Relaxed surfaces of CdAg6Mg (Fm-3m)

Miller indices refer to the conventional cell with roughly a = 8.3 Å. A slab's termination, or an adsorbate's site, needn't be the most stable one. Unless it was free, the lattice is the bulk crystal's, which may come from another functional.

A (111) slab (18 Ag, 3 Cd and 3 Mg atoms), relaxed in r2SCAN with the first 8 atoms held:
24
Lattice="5.8514 0 0 -2.9257 5.0674 0 0 0 26.3441" pbc="T T F"
Ag 0 1.689 11.978
Mg 2.926 1.689 11.978
Ag -1.463 4.223 11.978
Ag 1.463 4.223 11.978
Ag 1.463 0.845 14.366
Ag 4.389 0.845 14.366
Cd 0 3.378 14.366
Ag 2.926 3.378 14.366
Mg 0 3.378 7.082
Ag 1.469 0.848 7.214
Ag 4.382 0.848 7.214
Ag 2.926 3.371 7.214
Cd 0 0 9.589
Ag -1.457 2.537 9.588
Ag 1.457 2.537 9.588
Ag 0 5.061 9.588
Mg 0 0 16.782
Ag 2.926 0.004 16.751
Ag 1.467 2.531 16.751
Ag 4.385 2.531 16.751
Ag 0 1.684 19.117
Ag -1.467 4.225 19.117
Ag 1.467 4.225 19.117
Cd 2.926 1.689 19.252

A (100) slab (18 Ag, 3 Cd and 3 Mg atoms), relaxed in r2SCAN with the first 8 atoms held:
24
Lattice="5.8514 0 0 0 5.8514 0 0 0 24.7439" pbc="T T F"
Mg 0 0 11.338
Ag 2.926 0 11.338
Ag 0 2.926 11.338
Cd 2.926 2.926 11.338
Ag 1.463 1.463 13.406
Ag 4.389 1.463 13.406
Ag 1.463 4.389 13.406
Ag 4.389 4.389 13.406
Cd 0 0 7.133
Mg 2.926 2.926 7.178
Ag 2.926 0 7.286
Ag 0 2.926 7.286
Ag 1.462 1.462 9.268
Ag 4.389 1.462 9.268
Ag 1.462 4.389 9.268
Ag 4.389 4.389 9.268
Cd 0 0 15.494
Ag 2.926 0 15.469
Ag 0 2.926 15.469
Mg 2.926 2.926 15.487
Ag 1.481 1.481 17.487
Ag 4.37 1.481 17.487
Ag 1.481 4.37 17.487
Ag 4.37 4.37 17.487

A (110) slab (24 Ag, 4 Cd and 4 Mg atoms), relaxed in r2SCAN:
32
Lattice="5.8514 0 0 0 8.2751 0 0 0 26.1027" pbc="T T F"
Ag 1.476 2.06 7.429
Ag 4.375 2.06 7.429
Cd 2.926 4.288 8.517
Mg 2.926 8.146 8.548
Ag 0 4.162 8.712
Ag 0 8.268 8.684
Ag 1.468 6.213 10.043
Ag 4.383 6.213 10.043
Ag 1.47 2.073 10.214
Ag 4.381 2.073 10.214
Mg 0 4.162 11.588
Ag 2.926 4.151 11.568
Cd 0 8.24 11.601
Ag 2.926 8.253 11.569
Ag 1.469 6.195 13.026
Ag 4.383 6.195 13.026
Ag 1.457 2.057 13.077
Ag 4.394 2.057 13.077
Ag 0 0.013 14.534
Mg 2.926 0.024 14.515
Ag 0 4.116 14.533
Cd 2.926 4.103 14.502
Ag 1.455 6.211 15.889
Ag 4.396 6.211 15.889
Ag 1.458 2.075 16.059
Ag 4.394 2.075 16.059
Ag 2.926 0.025 17.391
Ag 2.926 4.13 17.419
Cd 0 0.15 17.586
Mg 0 4.008 17.555
Ag 1.45 6.198 18.673
Ag 4.402 6.198 18.673

A (331) slab (36 Ag, 6 Cd and 6 Mg atoms), relaxed in r2SCAN with the first 16 atoms held:
48
Lattice="5.8514 0 0 2.9257 12.7528 0 0 0 24.8414" pbc="T T F"
Ag 2.926 4.027 10.997
Mg 5.851 4.027 10.997
Ag 4.389 10.404 10.997
Ag 7.314 10.404 10.997
Cd 0 0 11.946
Ag 2.926 0 11.946
Ag 1.463 6.376 11.946
Ag 4.389 6.376 11.946
Ag 1.463 2.349 12.895
Ag 4.389 2.349 12.895
Mg 2.926 8.726 12.895
Ag 5.851 8.726 12.895
Cd 2.926 4.698 13.845
Ag 5.851 4.698 13.845
Ag 4.389 11.075 13.845
Ag 7.314 11.075 13.845
Mg 2.926 7.367 7.285
Ag 1.466 1.053 7.362
Ag 4.386 1.053 7.362
Ag 5.851 7.423 7.353
Cd 2.926 3.442 7.965
Ag 4.367 9.715 8.142
Ag 7.336 9.715 8.142
Ag 5.851 3.378 8.19
Ag 1.475 5.659 9.043
Ag 4.377 5.659 9.043
Ag 2.926 12.018 9.008
Mg 5.851 12.016 9.005
Ag 1.468 1.673 10.095
Ag 4.384 1.673 10.095
Ag 2.926 8.031 10.088
Cd 5.851 8.045 10.092
Ag 5.851 0.689 14.737
Ag 4.393 7.07 14.744
Ag 7.31 7.07 14.744
Mg 2.926 0.685 14.788
Ag 1.452 3.089 15.79
Ag 4.399 3.089 15.79
Ag 2.926 9.454 15.791
Cd 5.851 9.475 15.876
Ag 2.926 5.36 16.693
Ag 4.38 11.777 16.69
Ag 7.323 11.777 16.69
Mg 5.851 5.299 16.845
Ag 2.926 1.34 17.478
Ag 4.386 7.642 17.493
Ag 7.317 7.642 17.493
Cd 5.851 1.36 17.563
